Relaxed structures from a DFT study of an adlayer of atomic Cl on Mo/N-terminated β-Mo2N(001)

They can include metastable forms and reference structures, such as a clean host or a free molecule. Learned potentials proposed many of the starting structures, and made any amorphous part.

A slab (Cl11Mo72N36), relaxed in rev-vdW-DF2 with the first 72 atoms held:
119
Lattice="12.0037 0 0 -3.0009 9.0027 0 0 0 25" pbc="T T F"
Mo 1.511 1.5 6
Mo 7.512 1.5 6
Mo -1.49 4.501 6
Mo 4.511 4.501 6
Mo 1.51 7.502 6
Mo 7.512 7.502 6
N 0.01 0 6.094
N 6.012 0 6.094
N 3.011 3.001 6.094
N 9.013 3.001 6.094
N 0.01 6.002 6.094
N 6.012 6.002 6.094
Mo 4.511 1.5 6.188
Mo 10.513 1.5 6.188
Mo 1.511 4.501 6.188
Mo 7.512 4.501 6.188
Mo -1.49 7.502 6.188
Mo 4.511 7.502 6.188
Mo 3.011 0 7.997
Mo 9.013 0 7.997
Mo 0.01 3.001 7.997
Mo 6.012 3.001 7.997
Mo 3.011 6.002 7.997
Mo 9.013 6.002 7.997
N 1.511 1.5 8.091
N 7.512 1.5 8.091
N -1.49 4.501 8.091
N 4.511 4.501 8.091
N 1.51 7.502 8.091
N 7.512 7.502 8.091
Mo 0.01 0 8.185
Mo 6.012 0 8.185
Mo 3.011 3.001 8.185
Mo 9.013 3.001 8.185
Mo 0.01 6.002 8.185
Mo 6.012 6.002 8.185
Mo 4.511 1.5 9.993
Mo 10.513 1.5 9.993
Mo 1.511 4.501 9.993
Mo 7.512 4.501 9.993
Mo -1.49 7.502 9.993
Mo 4.511 7.502 9.993
N 3.011 0 10.088
N 9.013 0 10.088
N 0.01 3.001 10.088
N 6.012 3.001 10.088
N 3.011 6.002 10.088
N 9.013 6.002 10.088
Mo 1.511 1.5 10.182
Mo 7.512 1.5 10.182
Mo -1.49 4.501 10.182
Mo 4.511 4.501 10.182
Mo 1.51 7.502 10.182
Mo 7.512 7.502 10.182
Mo 0.01 0 11.99
Mo 6.012 0 11.99
Mo 3.011 3.001 11.99
Mo 9.013 3.001 11.99
Mo 0.01 6.002 11.99
Mo 6.012 6.002 11.99
N 4.511 1.5 12.084
N 10.513 1.5 12.084
N 1.511 4.501 12.084
N 7.512 4.501 12.084
N -1.49 7.502 12.084
N 4.511 7.502 12.084
Mo 3.011 0 12.178
Mo 9.013 0 12.178
Mo 0.01 3.001 12.178
Mo 6.012 3.001 12.178
Mo 3.011 6.002 12.178
Mo 9.013 6.002 12.178
Mo 1.48 7.536 13.946
N 0.014 -0.001 14.033
Mo 7.513 1.503 13.967
N 3.015 2.989 14.029
N 9.015 3.008 14.02
Mo -1.486 4.513 14.049
N 6.016 5.996 14.025
Mo 1.533 1.466 14.136
Mo 4.511 4.495 14.067
N 0.03 6.011 14.079
Mo 7.514 7.507 14.056
N 3.013 8.999 14.089
Mo 4.53 1.524 14.248
Mo -1.516 7.496 14.238
Mo 10.521 1.5 14.269
Mo 1.511 4.454 14.264
Mo 7.514 4.508 14.268
Mo 4.545 7.513 14.255
Mo 5.942 8.98 15.932
N 7.514 1.559 16.006
Mo 6.041 3.03 16.006
Mo 0.046 3.079 15.972
Mo 2.995 6.002 15.987
Mo 8.948 6.006 16.024
N 1.534 7.443 15.967
Mo 0.006 0.029 16.145
Mo 9.074 2.952 16.112
N 10.422 4.486 16.096
Mo -0.077 5.912 16.131
Mo 5.967 5.985 16.143
N 7.459 7.531 16.137
Mo 0.073 8.949 16.057
Mo 6.072 0.017 16.16
N 1.498 1.503 16.217
Mo 3.024 2.959 16.151
N 4.495 4.482 16.151
Cl -0.66 7.47 17.923
Cl 4.636 0.393 18.021
Cl 4.701 8.771 18.039
Cl 0.276 4.32 18.069
Cl 9.373 2.614 18.343
Cl 6.211 3.039 18.293
Cl 8.886 5.811 18.316
Cl 2.862 6.105 18.282
Cl 11.665 0.308 18.403
Cl 3.009 2.932 18.439
Cl 5.935 6.042 18.399

A slab (Cl12Mo72N36), relaxed in rev-vdW-DF2 with the first 72 atoms held:
120
Lattice="12.0037 0 0 -3.0009 9.0027 0 0 0 25" pbc="T T F"
Mo 1.511 1.5 6
Mo 7.512 1.5 6
Mo -1.49 4.501 6
Mo 4.511 4.501 6
Mo 1.51 7.502 6
Mo 7.512 7.502 6
N 0.01 0 6.094
N 6.012 0 6.094
N 3.011 3.001 6.094
N 9.013 3.001 6.094
N 0.01 6.002 6.094
N 6.012 6.002 6.094
Mo 4.511 1.5 6.188
Mo 10.513 1.5 6.188
Mo 1.511 4.501 6.188
Mo 7.512 4.501 6.188
Mo -1.49 7.502 6.188
Mo 4.511 7.502 6.188
Mo 3.011 0 7.997
Mo 9.013 0 7.997
Mo 0.01 3.001 7.997
Mo 6.012 3.001 7.997
Mo 3.011 6.002 7.997
Mo 9.013 6.002 7.997
N 1.511 1.5 8.091
N 7.512 1.5 8.091
N -1.49 4.501 8.091
N 4.511 4.501 8.091
N 1.51 7.502 8.091
N 7.512 7.502 8.091
Mo 0.01 0 8.185
Mo 6.012 0 8.185
Mo 3.011 3.001 8.185
Mo 9.013 3.001 8.185
Mo 0.01 6.002 8.185
Mo 6.012 6.002 8.185
Mo 4.511 1.5 9.993
Mo 10.513 1.5 9.993
Mo 1.511 4.501 9.993
Mo 7.512 4.501 9.993
Mo -1.49 7.502 9.993
Mo 4.511 7.502 9.993
N 3.011 0 10.088
N 9.013 0 10.088
N 0.01 3.001 10.088
N 6.012 3.001 10.088
N 3.011 6.002 10.088
N 9.013 6.002 10.088
Mo 1.511 1.5 10.182
Mo 7.512 1.5 10.182
Mo -1.49 4.501 10.182
Mo 4.511 4.501 10.182
Mo 1.51 7.502 10.182
Mo 7.512 7.502 10.182
Mo 0.01 0 11.99
Mo 6.012 0 11.99
Mo 3.011 3.001 11.99
Mo 9.013 3.001 11.99
Mo 0.01 6.002 11.99
Mo 6.012 6.002 11.99
N 4.511 1.5 12.084
N 10.513 1.5 12.084
N 1.511 4.501 12.084
N 7.512 4.501 12.084
N -1.49 7.502 12.084
N 4.511 7.502 12.084
Mo 3.011 0 12.178
Mo 9.013 0 12.178
Mo 0.01 3.001 12.178
Mo 6.012 3.001 12.178
Mo 3.011 6.002 12.178
Mo 9.013 6.002 12.178
N 0.016 0 14.023
N 6.018 0 14.021
Mo 1.506 1.514 13.98
Mo 7.507 1.514 13.98
Mo -1.483 4.488 13.981
Mo 4.519 4.489 13.98
N 0.007 6.002 14.021
N 6.01 6.002 14.021
N 3.013 3.001 14.075
N 9.014 3.001 14.075
Mo 1.511 7.503 14.066
Mo 7.513 7.502 14.066
Mo 4.514 1.469 14.252
Mo 10.516 1.469 14.252
Mo 1.515 4.533 14.252
Mo 7.517 4.532 14.252
Mo -1.488 7.503 14.262
Mo 4.514 7.503 14.262
N 1.505 1.44 16.02
N 7.507 1.44 16.019
N -1.48 4.563 16.021
N 4.522 4.563 16.02
Mo 3.025 6.007 16.008
Mo 9.027 6.007 16.01
Mo 0.003 9.001 16.009
Mo 6.004 9 16.009
Mo 0.014 3.003 16.072
Mo 3.014 3.001 16.141
Mo 6.016 3.002 16.072
Mo 9.016 3.001 16.141
Mo 0.046 6.034 16.128
Mo 6.047 6.034 16.128
Mo 2.98 8.97 16.127
Mo 8.983 8.969 16.13
N 1.512 7.503 16.162
N 7.514 7.503 16.163
Cl 4.515 2.712 18.026
Cl 10.518 2.711 18.026
Cl 1.515 3.29 18.028
Cl 7.517 3.29 18.027
Cl 2.991 0.037 18.299
Cl 8.993 0.034 18.298
Cl 3.042 5.97 18.297
Cl 9.041 5.968 18.299
Cl 0.039 0.034 18.39
Cl 6.042 0.032 18.389
Cl -0.01 5.969 18.389
Cl 5.992 5.97 18.389

A slab (Cl12Mo72N36), relaxed in rev-vdW-DF2 with the first 72 atoms held:
120
Lattice="12.0037 0 0 -3.0009 9.0027 0 0 0 25" pbc="T T F"
Mo 1.511 1.5 6
Mo 7.512 1.5 6
Mo -1.49 4.501 6
Mo 4.511 4.501 6
Mo 1.51 7.502 6
Mo 7.512 7.502 6
N 0.01 0 6.094
N 6.012 0 6.094
N 3.011 3.001 6.094
N 9.013 3.001 6.094
N 0.01 6.002 6.094
N 6.012 6.002 6.094
Mo 4.511 1.5 6.188
Mo 10.513 1.5 6.188
Mo 1.511 4.501 6.188
Mo 7.512 4.501 6.188
Mo -1.49 7.502 6.188
Mo 4.511 7.502 6.188
Mo 3.011 0 7.997
Mo 9.013 0 7.997
Mo 0.01 3.001 7.997
Mo 6.012 3.001 7.997
Mo 3.011 6.002 7.997
Mo 9.013 6.002 7.997
N 1.511 1.5 8.091
N 7.512 1.5 8.091
N -1.49 4.501 8.091
N 4.511 4.501 8.091
N 1.51 7.502 8.091
N 7.512 7.502 8.091
Mo 0.01 0 8.185
Mo 6.012 0 8.185
Mo 3.011 3.001 8.185
Mo 9.013 3.001 8.185
Mo 0.01 6.002 8.185
Mo 6.012 6.002 8.185
Mo 4.511 1.5 9.993
Mo 10.513 1.5 9.993
Mo 1.511 4.501 9.993
Mo 7.512 4.501 9.993
Mo -1.49 7.502 9.993
Mo 4.511 7.502 9.993
N 3.011 0 10.088
N 9.013 0 10.088
N 0.01 3.001 10.088
N 6.012 3.001 10.088
N 3.011 6.002 10.088
N 9.013 6.002 10.088
Mo 1.511 1.5 10.182
Mo 7.512 1.5 10.182
Mo -1.49 4.501 10.182
Mo 4.511 4.501 10.182
Mo 1.51 7.502 10.182
Mo 7.512 7.502 10.182
Mo 0.01 0 11.99
Mo 6.012 0 11.99
Mo 3.011 3.001 11.99
Mo 9.013 3.001 11.99
Mo 0.01 6.002 11.99
Mo 6.012 6.002 11.99
N 4.511 1.5 12.084
N 10.513 1.5 12.084
N 1.511 4.501 12.084
N 7.512 4.501 12.084
N -1.49 7.502 12.084
N 4.511 7.502 12.084
Mo 3.011 0 12.178
Mo 9.013 0 12.178
Mo 0.01 3.001 12.178
Mo 6.012 3.001 12.178
Mo 3.011 6.002 12.178
Mo 9.013 6.002 12.178
Mo 1.509 7.504 13.908
Mo 7.511 7.505 13.91
Mo 1.517 1.491 13.964
Mo 7.518 1.491 13.967
N 3.011 3 14.013
N 9.014 3.001 14.013
Mo -1.499 4.514 13.977
Mo 4.503 4.512 13.977
N 0.014 6.008 14.091
N 6.016 6.008 14.092
N -2.992 8.998 14.094
N 3.01 8.998 14.093
Mo 4.507 1.51 14.251
Mo 10.51 1.511 14.252
Mo 1.511 4.485 14.25
Mo 7.512 4.483 14.251
Mo -1.492 7.501 14.254
Mo 4.51 7.5 14.255
N 1.508 7.497 15.913
N 7.511 7.498 15.914
N 1.507 1.56 16.003
N 7.509 1.559 16.005
Mo 0.012 2.998 15.986
Mo 6.013 2.997 15.986
N 4.508 4.432 16.016
N 10.51 4.432 16.017
Mo 3.01 2.997 16.108
Mo 9.012 2.996 16.108
Mo 3 6.003 16.1
Mo 9.002 6.002 16.1
Mo 0.02 9 16.096
Mo 6.022 9 16.096
Mo 0.046 0.021 16.174
Mo 6.048 0.022 16.174
Mo -0.039 5.965 16.169
Mo 5.964 5.961 16.169
Cl 1.475 5.772 18.045
Cl 7.478 5.769 18.045
Cl 4.54 0.21 18.052
Cl 10.542 0.209 18.052
Cl -1.53 6.063 18.107
Cl 4.473 6.061 18.106
Cl -1.458 8.944 18.101
Cl 4.544 8.943 18.101
Cl 0.009 2.993 18.285
Cl 6.01 2.992 18.285
Cl 3.009 2.991 18.378
Cl 9.011 2.991 18.378

A slab (Cl12Mo72N36), relaxed in rev-vdW-DF2 with the first 72 atoms held:
120
Lattice="12.0037 0 0 -3.0009 9.0027 0 0 0 25" pbc="T T F"
Mo 1.511 1.5 6
Mo 7.512 1.5 6
Mo -1.49 4.501 6
Mo 4.511 4.501 6
Mo 1.51 7.502 6
Mo 7.512 7.502 6
N 0.01 0 6.094
N 6.012 0 6.094
N 3.011 3.001 6.094
N 9.013 3.001 6.094
N 0.01 6.002 6.094
N 6.012 6.002 6.094
Mo 4.511 1.5 6.188
Mo 10.513 1.5 6.188
Mo 1.511 4.501 6.188
Mo 7.512 4.501 6.188
Mo -1.49 7.502 6.188
Mo 4.511 7.502 6.188
Mo 3.011 0 7.997
Mo 9.013 0 7.997
Mo 0.01 3.001 7.997
Mo 6.012 3.001 7.997
Mo 3.011 6.002 7.997
Mo 9.013 6.002 7.997
N 1.511 1.5 8.091
N 7.512 1.5 8.091
N -1.49 4.501 8.091
N 4.511 4.501 8.091
N 1.51 7.502 8.091
N 7.512 7.502 8.091
Mo 0.01 0 8.185
Mo 6.012 0 8.185
Mo 3.011 3.001 8.185
Mo 9.013 3.001 8.185
Mo 0.01 6.002 8.185
Mo 6.012 6.002 8.185
Mo 4.511 1.5 9.993
Mo 10.513 1.5 9.993
Mo 1.511 4.501 9.993
Mo 7.512 4.501 9.993
Mo -1.49 7.502 9.993
Mo 4.511 7.502 9.993
N 3.011 0 10.088
N 9.013 0 10.088
N 0.01 3.001 10.088
N 6.012 3.001 10.088
N 3.011 6.002 10.088
N 9.013 6.002 10.088
Mo 1.511 1.5 10.182
Mo 7.512 1.5 10.182
Mo -1.49 4.501 10.182
Mo 4.511 4.501 10.182
Mo 1.51 7.502 10.182
Mo 7.512 7.502 10.182
Mo 0.01 0 11.99
Mo 6.012 0 11.99
Mo 3.011 3.001 11.99
Mo 9.013 3.001 11.99
Mo 0.01 6.002 11.99
Mo 6.012 6.002 11.99
N 4.511 1.5 12.084
N 10.513 1.5 12.084
N 1.511 4.501 12.084
N 7.512 4.501 12.084
N -1.49 7.502 12.084
N 4.511 7.502 12.084
Mo 3.011 0 12.178
Mo 9.013 0 12.178
Mo 0.01 3.001 12.178
Mo 6.012 3.001 12.178
Mo 3.011 6.002 12.178
Mo 9.013 6.002 12.178
N 3.016 2.999 14.021
N 9.017 3 14.021
Mo -1.496 4.513 13.977
Mo 4.506 4.513 13.977
Mo 1.518 7.487 13.983
Mo 7.519 7.488 13.984
N -2.995 9.002 14.021
N 3.007 9.002 14.021
Mo 1.512 1.5 14.066
Mo 7.513 1.5 14.066
N 0.01 5.999 14.075
N 6.012 5.999 14.075
Mo 4.512 1.501 14.261
Mo 10.514 1.501 14.262
Mo 1.511 4.47 14.253
Mo 7.512 4.471 14.252
Mo -1.488 7.533 14.252
Mo 4.513 7.534 14.251
Mo 3.02 0.004 16.009
Mo 9.022 0.004 16.009
Mo -0.002 2.995 16.01
Mo 6 2.996 16.008
N 4.507 4.444 16.017
N 10.509 4.443 16.016
N 1.522 7.566 16.023
N 7.524 7.567 16.024
Mo 0.045 0.035 16.128
Mo 6.047 0.037 16.128
Mo 2.982 2.971 16.128
Mo 8.983 2.972 16.128
Mo 0.019 6.008 16.141
Mo 3.012 6.002 16.072
Mo 6.018 6.01 16.14
Mo 9.013 6.001 16.073
N 1.514 1.504 16.162
N 7.516 1.504 16.162
Cl 1.515 5.714 18.03
Cl 7.514 5.715 18.03
Cl -1.487 6.292 18.025
Cl 4.515 6.294 18.024
Cl -0.014 3.037 18.299
Cl 5.988 3.038 18.297
Cl 0.037 8.971 18.299
Cl 6.039 8.973 18.299
Cl 3.038 3.037 18.389
Cl 9.039 3.04 18.388
Cl 2.989 8.975 18.389
Cl 8.992 8.971 18.388

A slab (Cl12Mo72N36), relaxed in rev-vdW-DF2 with the first 72 atoms held:
120
Lattice="12.0037 0 0 -3.0009 9.0027 0 0 0 25" pbc="T T F"
Mo 1.511 1.5 6
Mo 7.512 1.5 6
Mo -1.49 4.501 6
Mo 4.511 4.501 6
Mo 1.51 7.502 6
Mo 7.512 7.502 6
N 0.01 0 6.094
N 6.012 0 6.094
N 3.011 3.001 6.094
N 9.013 3.001 6.094
N 0.01 6.002 6.094
N 6.012 6.002 6.094
Mo 4.511 1.5 6.188
Mo 10.513 1.5 6.188
Mo 1.511 4.501 6.188
Mo 7.512 4.501 6.188
Mo -1.49 7.502 6.188
Mo 4.511 7.502 6.188
Mo 3.011 0 7.997
Mo 9.013 0 7.997
Mo 0.01 3.001 7.997
Mo 6.012 3.001 7.997
Mo 3.011 6.002 7.997
Mo 9.013 6.002 7.997
N 1.511 1.5 8.091
N 7.512 1.5 8.091
N -1.49 4.501 8.091
N 4.511 4.501 8.091
N 1.51 7.502 8.091
N 7.512 7.502 8.091
Mo 0.01 0 8.185
Mo 6.012 0 8.185
Mo 3.011 3.001 8.185
Mo 9.013 3.001 8.185
Mo 0.01 6.002 8.185
Mo 6.012 6.002 8.185
Mo 4.511 1.5 9.993
Mo 10.513 1.5 9.993
Mo 1.511 4.501 9.993
Mo 7.512 4.501 9.993
Mo -1.49 7.502 9.993
Mo 4.511 7.502 9.993
N 3.011 0 10.088
N 9.013 0 10.088
N 0.01 3.001 10.088
N 6.012 3.001 10.088
N 3.011 6.002 10.088
N 9.013 6.002 10.088
Mo 1.511 1.5 10.182
Mo 7.512 1.5 10.182
Mo -1.49 4.501 10.182
Mo 4.511 4.501 10.182
Mo 1.51 7.502 10.182
Mo 7.512 7.502 10.182
Mo 0.01 0 11.99
Mo 6.012 0 11.99
Mo 3.011 3.001 11.99
Mo 9.013 3.001 11.99
Mo 0.01 6.002 11.99
Mo 6.012 6.002 11.99
N 4.511 1.5 12.084
N 10.513 1.5 12.084
N 1.511 4.501 12.084
N 7.512 4.501 12.084
N -1.49 7.502 12.084
N 4.511 7.502 12.084
Mo 3.011 0 12.178
Mo 9.013 0 12.178
Mo 0.01 3.001 12.178
Mo 6.012 3.001 12.178
Mo 3.011 6.002 12.178
Mo 9.013 6.002 12.178
Mo 1.501 1.519 13.89
Mo 4.494 4.499 13.925
Mo 1.527 7.483 13.917
N 0.009 0 14.049
N 9.008 3.01 14.019
Mo -1.493 4.508 13.952
N 3.011 8.982 14.024
Mo 7.515 1.494 14.093
N 3.003 3.006 14.095
N 5.981 5.989 14.085
Mo 7.503 7.511 14.085
Mo 4.526 1.481 14.245
Mo 10.483 1.505 14.249
Mo 7.491 4.466 14.245
N 0.027 5.984 14.168
Mo -1.446 7.463 14.199
Mo 1.481 4.463 14.31
Mo 4.545 7.537 14.264
Mo 3.025 0.031 15.864
N 1.495 1.541 15.888
N 4.509 4.511 15.943
N 1.526 7.551 15.946
Mo 9.006 0.032 16.041
Mo 5.966 3.019 16.003
N 10.43 4.565 15.975
Mo 8.926 6.018 15.972
Mo 6.122 0.011 16.131
Mo -0.049 2.99 16.088
Mo 9.016 2.96 16.122
Mo 6.146 6.054 16.141
N 7.517 7.63 16.145
Mo -2.894 8.962 16.074
N 7.506 1.547 16.183
Mo 3.058 2.889 16.171
Mo 0.139 5.907 16.353
Mo 2.874 5.96 16.441
Cl -1.669 7.398 17.732
Cl 3.257 1.126 18.001
Cl -0.125 1.28 18.078
Cl 7.682 5.673 18.067
Cl 4.688 6.405 18.053
Cl 2.817 4.082 18.176
Cl -0.16 4.304 18.17
Cl 5.911 3.119 18.303
Cl 6.143 8.992 18.349
Cl 6.113 0.084 18.407
Cl 9.095 3.004 18.395
Cl 1.403 6.676 18.365

A slab (Cl13Mo72N36), relaxed in rev-vdW-DF2 with the first 72 atoms held:
121
Lattice="12.0037 0 0 -3.0009 9.0027 0 0 0 25" pbc="T T F"
Mo 1.511 1.5 6
Mo 7.512 1.5 6
Mo -1.49 4.501 6
Mo 4.511 4.501 6
Mo 1.51 7.502 6
Mo 7.512 7.502 6
N 0.01 0 6.094
N 6.012 0 6.094
N 3.011 3.001 6.094
N 9.013 3.001 6.094
N 0.01 6.002 6.094
N 6.012 6.002 6.094
Mo 4.511 1.5 6.189
Mo 10.513 1.5 6.189
Mo 1.511 4.501 6.189
Mo 7.512 4.501 6.189
Mo -1.49 7.502 6.189
Mo 4.511 7.502 6.189
Mo 3.011 0 7.997
Mo 9.013 0 7.997
Mo 0.01 3.001 7.997
Mo 6.012 3.001 7.997
Mo 3.011 6.002 7.997
Mo 9.013 6.002 7.997
N 1.511 1.5 8.091
N 7.512 1.5 8.091
N -1.49 4.501 8.091
N 4.511 4.501 8.091
N 1.51 7.502 8.091
N 7.512 7.502 8.091
Mo 0.01 0 8.185
Mo 6.012 0 8.185
Mo 3.011 3.001 8.185
Mo 9.013 3.001 8.185
Mo 0.01 6.002 8.185
Mo 6.012 6.002 8.185
Mo 4.511 1.5 9.993
Mo 10.513 1.5 9.993
Mo 1.511 4.501 9.993
Mo 7.512 4.501 9.993
Mo -1.49 7.502 9.993
Mo 4.511 7.502 9.993
N 3.011 0 10.088
N 9.013 0 10.088
N 0.01 3.001 10.088
N 6.012 3.001 10.088
N 3.011 6.002 10.088
N 9.013 6.002 10.088
Mo 1.511 1.5 10.182
Mo 7.512 1.5 10.182
Mo -1.49 4.501 10.182
Mo 4.511 4.501 10.182
Mo 1.51 7.502 10.182
Mo 7.512 7.502 10.182
Mo 0.01 0 11.99
Mo 6.012 0 11.99
Mo 3.011 3.001 11.99
Mo 9.013 3.001 11.99
Mo 0.01 6.002 11.99
Mo 6.012 6.002 11.99
N 4.511 1.5 12.084
N 10.513 1.5 12.084
N 1.511 4.501 12.084
N 7.512 4.501 12.084
N -1.49 7.502 12.084
N 4.511 7.502 12.084
Mo 3.011 0 12.178
Mo 9.013 0 12.178
Mo 0.01 3.001 12.178
Mo 6.012 3.001 12.178
Mo 3.011 6.002 12.178
Mo 9.013 6.002 12.178
Mo -1.484 4.489 13.918
Mo 1.505 7.516 13.892
Mo 1.497 1.5 13.996
Mo 7.507 1.507 13.966
N 3.009 2.991 14.025
N 9.012 2.998 13.993
Mo 4.499 4.513 14.003
Mo 7.474 7.493 14.031
N 0.033 5.992 14.097
N 5.999 5.989 14.081
N 3.013 8.995 14.096
N 8.996 8.989 14.064
Mo 10.54 1.54 14.207
Mo 7.465 4.515 14.208
Mo -1.486 7.485 14.221
Mo 4.506 1.488 14.267
Mo 1.466 4.432 14.264
Mo 4.515 7.438 14.297
N -1.478 4.458 15.945
Mo 9.136 6.034 15.915
N 1.542 7.444 15.87
N 1.489 1.541 16.034
N 7.477 1.549 16.021
Mo 5.913 2.928 16.036
Mo -0.003 3.024 15.973
N 4.41 4.366 16.029
Mo 0.042 0.033 16.117
Mo 9.056 0.152 16.103
Mo 2.987 2.926 16.136
Mo 8.994 3.038 16.067
N 7.508 7.548 16.076
Mo 0.011 8.968 16.1
Mo -0.064 6.039 16.19
Mo 3.126 8.916 16.173
Mo 3.169 5.944 16.34
Cl 6.992 5.028 16.661
Mo 5.66 6.975 17.186
Cl 10.59 0.651 17.928
Cl 4.537 0.085 18.034
Cl 1.351 5.901 18.091
Cl -1.756 6.048 18.065
Cl -1.487 8.895 18.098
Cl 0.013 3.181 18.278
Cl 4.592 8.886 18.262
Cl 5.927 2.806 18.373
Cl 2.947 2.874 18.402
Cl 8.921 3.183 18.354
Cl 4.167 5.754 18.549
Cl 7.032 6.822 19.131

A slab (Cl13Mo72N36), relaxed in rev-vdW-DF2 with the first 72 atoms held:
121
Lattice="12.0037 0 0 -3.0009 9.0027 0 0 0 25" pbc="T T F"
Mo 1.511 1.5 6
Mo 7.512 1.5 6
Mo -1.49 4.501 6
Mo 4.511 4.501 6
Mo 1.51 7.502 6
Mo 7.512 7.502 6
N 0.01 0 6.094
N 6.012 0 6.094
N 3.011 3.001 6.094
N 9.013 3.001 6.094
N 0.01 6.002 6.094
N 6.012 6.002 6.094
Mo 4.511 1.5 6.188
Mo 10.513 1.5 6.188
Mo 1.511 4.501 6.188
Mo 7.512 4.501 6.188
Mo -1.49 7.502 6.188
Mo 4.511 7.502 6.188
Mo 3.011 0 7.997
Mo 9.013 0 7.997
Mo 0.01 3.001 7.997
Mo 6.012 3.001 7.997
Mo 3.011 6.002 7.997
Mo 9.013 6.002 7.997
N 1.511 1.5 8.091
N 7.512 1.5 8.091
N -1.49 4.501 8.091
N 4.511 4.501 8.091
N 1.51 7.502 8.091
N 7.512 7.502 8.091
Mo 0.01 0 8.185
Mo 6.012 0 8.185
Mo 3.011 3.001 8.185
Mo 9.013 3.001 8.185
Mo 0.01 6.002 8.185
Mo 6.012 6.002 8.185
Mo 4.511 1.5 9.993
Mo 10.513 1.5 9.993
Mo 1.511 4.501 9.993
Mo 7.512 4.501 9.993
Mo -1.49 7.502 9.993
Mo 4.511 7.502 9.993
N 3.011 0 10.088
N 9.013 0 10.088
N 0.01 3.001 10.088
N 6.012 3.001 10.088
N 3.011 6.002 10.088
N 9.013 6.002 10.088
Mo 1.511 1.5 10.182
Mo 7.512 1.5 10.182
Mo -1.49 4.501 10.182
Mo 4.511 4.501 10.182
Mo 1.51 7.502 10.182
Mo 7.512 7.502 10.182
Mo 0.01 0 11.99
Mo 6.012 0 11.99
Mo 3.011 3.001 11.99
Mo 9.013 3.001 11.99
Mo 0.01 6.002 11.99
Mo 6.012 6.002 11.99
N 4.511 1.5 12.084
N 10.513 1.5 12.084
N 1.511 4.501 12.084
N 7.512 4.501 12.084
N -1.49 7.502 12.084
N 4.511 7.502 12.084
Mo 3.011 0 12.178
Mo 9.013 0 12.178
Mo 0.01 3.001 12.178
Mo 6.012 3.001 12.178
Mo 3.011 6.002 12.178
Mo 9.013 6.002 12.178
Mo 1.504 1.501 13.941
Mo -1.484 4.501 13.94
N 6.01 0.011 14.041
Mo 7.513 1.501 13.953
Mo 4.511 4.501 13.952
N 0.009 6.009 14.026
N 6.013 5.992 14.041
N -2.991 8.996 14.027
N 2.994 3.013 14.089
N 9.03 2.989 14.089
Mo 1.527 7.5 14.111
Mo 7.496 7.504 14.111
Mo 4.486 1.513 14.239
Mo 7.537 4.49 14.239
Mo 4.511 7.503 14.213
Mo 10.532 1.49 14.255
Mo 1.492 4.512 14.255
Mo -1.491 7.503 14.268
Mo 3.008 0.006 16.005
N 1.501 1.431 15.973
N 7.503 1.462 15.981
Mo 6.012 3.001 16.05
N 4.52 4.539 15.981
N -1.481 4.57 15.973
Mo 9.016 5.996 16.005
Mo 9.026 0.05 16.086
Mo 0.01 3.001 16.069
Mo 0.064 6.027 16.134
Mo 2.998 5.952 16.086
Mo 6.069 6.045 16.136
Mo 2.953 8.959 16.135
Mo 8.958 8.977 16.134
Mo 3.001 3.021 16.164
Mo 9.021 2.98 16.164
N 1.486 7.497 16.217
N 7.537 7.507 16.217
Cl 4.512 7.503 17.316
Cl 4.467 2.822 18.038
Cl 10.547 2.856 18.038
Cl 1.476 3.146 18.039
Cl 7.556 3.179 18.039
Cl 2.945 0.037 18.287
Cl 9.079 5.964 18.287
Cl 0.062 0.067 18.392
Cl 9.142 0.303 18.441
Cl 2.882 5.699 18.441
Cl -0.042 5.934 18.392
Cl 5.863 0.313 18.469
Cl 6.16 5.688 18.469
